Relaxed structures from a DFT study of AlO adsorbed on W(110)

They can include metastable forms and reference structures, such as a clean host or a free molecule. Learned potentials proposed many of the starting structures, and made any amorphous part.

A slab (AlOW64), relaxed in rev-vdW-DF2 with the first 32 atoms held:
66
Lattice="10.9878 0 0 -3.6626 10.3594 0 0 0 22.5" pbc="T T F"
W 0 0 6
W 2.747 0 6
W 5.494 0 6
W 8.241 0 6
W -0.916 2.59 6
W 1.831 2.59 6
W 4.578 2.59 6
W 7.325 2.59 6
W -1.831 5.18 6
W 0.916 5.18 6
W 3.663 5.18 6
W 6.41 5.18 6
W -2.747 7.769 6
W 0 7.769 6
W 2.747 7.769 6
W 5.494 7.769 6
W 0.916 1.295 8.243
W 3.663 1.295 8.243
W 6.41 1.295 8.243
W 9.156 1.295 8.243
W 0 3.885 8.243
W 2.747 3.885 8.243
W 5.494 3.885 8.243
W 8.241 3.885 8.243
W -0.916 6.475 8.243
W 1.831 6.475 8.243
W 4.578 6.475 8.243
W 7.325 6.475 8.243
W -1.831 9.064 8.243
W 0.916 9.064 8.243
W 3.663 9.064 8.243
W 6.41 9.064 8.243
W -0.001 0.004 10.5
W 2.748 -0.001 10.496
W 8.248 0.002 10.5
W -0.907 2.581 10.497
W 1.837 2.58 10.499
W 4.565 2.596 10.477
W 7.341 2.604 10.471
W -1.827 5.179 10.495
W 0.917 5.172 10.496
W 3.664 5.178 10.485
W 6.407 5.182 10.485
W -2.747 7.769 10.488
W -0.003 7.763 10.478
W 2.749 7.76 10.482
W 5.489 7.772 10.491
W 1.837 10.358 10.486
W 6.372 1.4 12.592
W 5.495 3.904 12.649
W 8.251 3.896 12.642
W -0.904 6.468 12.65
W 9.142 1.249 12.735
W 0.899 1.281 12.666
W 3.695 1.287 12.713
W -0.007 3.863 12.662
W 2.757 3.871 12.658
W 1.85 6.455 12.65
W 4.579 6.497 12.658
W 7.333 6.468 12.661
W 0.92 9.03 12.674
W 3.687 9.043 12.705
W 6.475 9.014 12.659
W -1.828 9.067 12.662
O 7.499 0.382 14.051
Al 2.045 10.281 14.729

A slab (AlOW64), relaxed in rev-vdW-DF2 with the first 32 atoms held:
66
Lattice="10.9878 0 0 -3.6626 10.3594 0 0 0 22.5" pbc="T T F"
W 0 0 6
W 2.747 0 6
W 5.494 0 6
W 8.241 0 6
W -0.916 2.59 6
W 1.831 2.59 6
W 4.578 2.59 6
W 7.325 2.59 6
W -1.831 5.18 6
W 0.916 5.18 6
W 3.663 5.18 6
W 6.41 5.18 6
W -2.747 7.769 6
W 0 7.769 6
W 2.747 7.769 6
W 5.494 7.769 6
W 0.916 1.295 8.243
W 3.663 1.295 8.243
W 6.41 1.295 8.243
W 9.156 1.295 8.243
W 0 3.885 8.243
W 2.747 3.885 8.243
W 5.494 3.885 8.243
W 8.241 3.885 8.243
W -0.916 6.475 8.243
W 1.831 6.475 8.243
W 4.578 6.475 8.243
W 7.325 6.475 8.243
W -1.831 9.064 8.243
W 0.916 9.064 8.243
W 3.663 9.064 8.243
W 6.41 9.064 8.243
W 5.495 -0.001 10.495
W 8.243 0.001 10.492
W 1.834 2.588 10.484
W 4.581 2.591 10.489
W 7.325 2.581 10.476
W 10.069 2.585 10.491
W -1.832 5.181 10.497
W 0.92 5.184 10.491
W 3.667 5.18 10.484
W 6.417 5.178 10.499
W -2.743 7.763 10.499
W 0.009 7.772 10.476
W 2.747 7.767 10.492
W 5.493 7.77 10.48
W -3.661 10.355 10.484
W -0.916 10.357 10.489
W 0.928 1.278 12.659
W 3.679 1.284 12.659
W 6.422 1.304 12.65
W 9.166 1.302 12.657
W 0.08 3.828 12.688
W 2.767 3.879 12.659
W 5.478 3.876 12.651
W 8.242 3.858 12.682
W -0.891 6.482 12.682
W 1.828 6.463 12.657
W 4.584 6.468 12.655
W 7.27 6.514 12.69
W 0.911 9.049 12.65
W -1.829 9.082 12.651
W 3.664 9.063 12.655
W 6.417 9.061 12.655
O 8.502 5.643 14.067
Al -1.133 4.685 14.884

A slab (AlOW64), relaxed in rev-vdW-DF2 with the first 32 atoms held:
66
Lattice="10.9878 0 0 -3.6626 10.3594 0 0 0 22.5" pbc="T T F"
W 0 0 6
W 2.747 0 6
W 5.494 0 6
W 8.241 0 6
W -0.916 2.59 6
W 1.831 2.59 6
W 4.578 2.59 6
W 7.325 2.59 6
W -1.831 5.18 6
W 0.916 5.18 6
W 3.663 5.18 6
W 6.41 5.18 6
W -2.747 7.769 6
W 0 7.769 6
W 2.747 7.769 6
W 5.494 7.769 6
W 0.916 1.295 8.243
W 3.663 1.295 8.243
W 6.41 1.295 8.243
W 9.156 1.295 8.243
W 0 3.885 8.243
W 2.747 3.885 8.243
W 5.494 3.885 8.243
W 8.241 3.885 8.243
W -0.916 6.475 8.243
W 1.831 6.475 8.243
W 4.578 6.475 8.243
W 7.325 6.475 8.243
W -1.831 9.064 8.243
W 0.916 9.064 8.243
W 3.663 9.064 8.243
W 6.41 9.064 8.243
W 2.746 0.002 10.483
W 5.489 0.006 10.491
W 1.804 2.606 10.505
W 4.57 2.593 10.485
W 7.319 2.592 10.487
W 10.061 2.574 10.471
W -1.807 5.16 10.505
W 0.91 5.172 10.488
W 3.663 5.184 10.491
W 6.412 5.18 10.483
W -2.741 7.763 10.485
W 0.004 7.771 10.491
W 2.756 7.783 10.468
W 5.501 7.767 10.491
W -3.659 10.354 10.487
W 4.575 10.355 10.491
W 0.91 1.276 12.643
W 9.144 1.277 12.631
W 8.224 3.873 12.643
W 3.661 9.063 12.642
W 3.657 1.308 12.658
W 6.402 1.3 12.655
W 2.77 3.912 12.658
W 5.492 3.886 12.65
W -0.898 6.506 12.657
W 1.845 6.494 12.679
W 4.602 6.475 12.657
W 7.339 6.474 12.658
W -1.83 9.063 12.65
W 0.908 9.087 12.657
W 6.417 9.059 12.655
W -0.034 3.838 12.895
O 0.054 3.962 14.793
Al 1.082 5.418 14.871

A slab (AlOW64), relaxed in rev-vdW-DF2 with the first 32 atoms held:
66
Lattice="10.9878 0 0 -3.6626 10.3594 0 0 0 22.5" pbc="T T F"
W 0 0 6
W 2.747 0 6
W 5.494 0 6
W 8.241 0 6
W -0.916 2.59 6
W 1.831 2.59 6
W 4.578 2.59 6
W 7.325 2.59 6
W -1.831 5.18 6
W 0.916 5.18 6
W 3.663 5.18 6
W 6.41 5.18 6
W -2.747 7.769 6
W 0 7.769 6
W 2.747 7.769 6
W 5.494 7.769 6
W 0.916 1.295 8.243
W 3.663 1.295 8.243
W 6.41 1.295 8.243
W 9.156 1.295 8.243
W 0 3.885 8.243
W 2.747 3.885 8.243
W 5.494 3.885 8.243
W 8.241 3.885 8.243
W -0.916 6.475 8.243
W 1.831 6.475 8.243
W 4.578 6.475 8.243
W 7.325 6.475 8.243
W -1.831 9.064 8.243
W 0.916 9.064 8.243
W 3.663 9.064 8.243
W 6.41 9.064 8.243
W 2.746 0.002 10.488
W 5.503 0.019 10.46
W 8.249 -0.001 10.492
W -0.912 2.583 10.492
W 1.833 2.589 10.486
W 4.573 2.6 10.487
W 7.323 2.591 10.494
W 0.915 5.177 10.493
W 3.632 5.202 10.506
W 6.398 5.181 10.487
W 9.142 5.165 10.461
W 0.027 7.75 10.5
W 2.749 7.772 10.493
W 5.495 7.768 10.486
W 8.239 7.77 10.489
W -3.646 10.348 10.5
W 6.414 1.307 12.648
W -0.01 3.859 12.64
W 8.23 3.876 12.649
W -0.994 6.397 12.596
W 3.682 9.082 12.641
W 0.965 9.164 12.595
W 0.929 1.278 12.663
W 3.655 1.327 12.655
W 9.157 1.294 12.659
W 2.73 3.889 12.654
W 5.485 3.891 12.656
W 4.567 6.489 12.654
W 7.293 6.471 12.655
W -1.813 9.05 12.732
W 6.429 9.057 12.663
W 1.826 6.479 12.983
Al -0.026 7.798 14.68
O 1.44 6.736 14.81
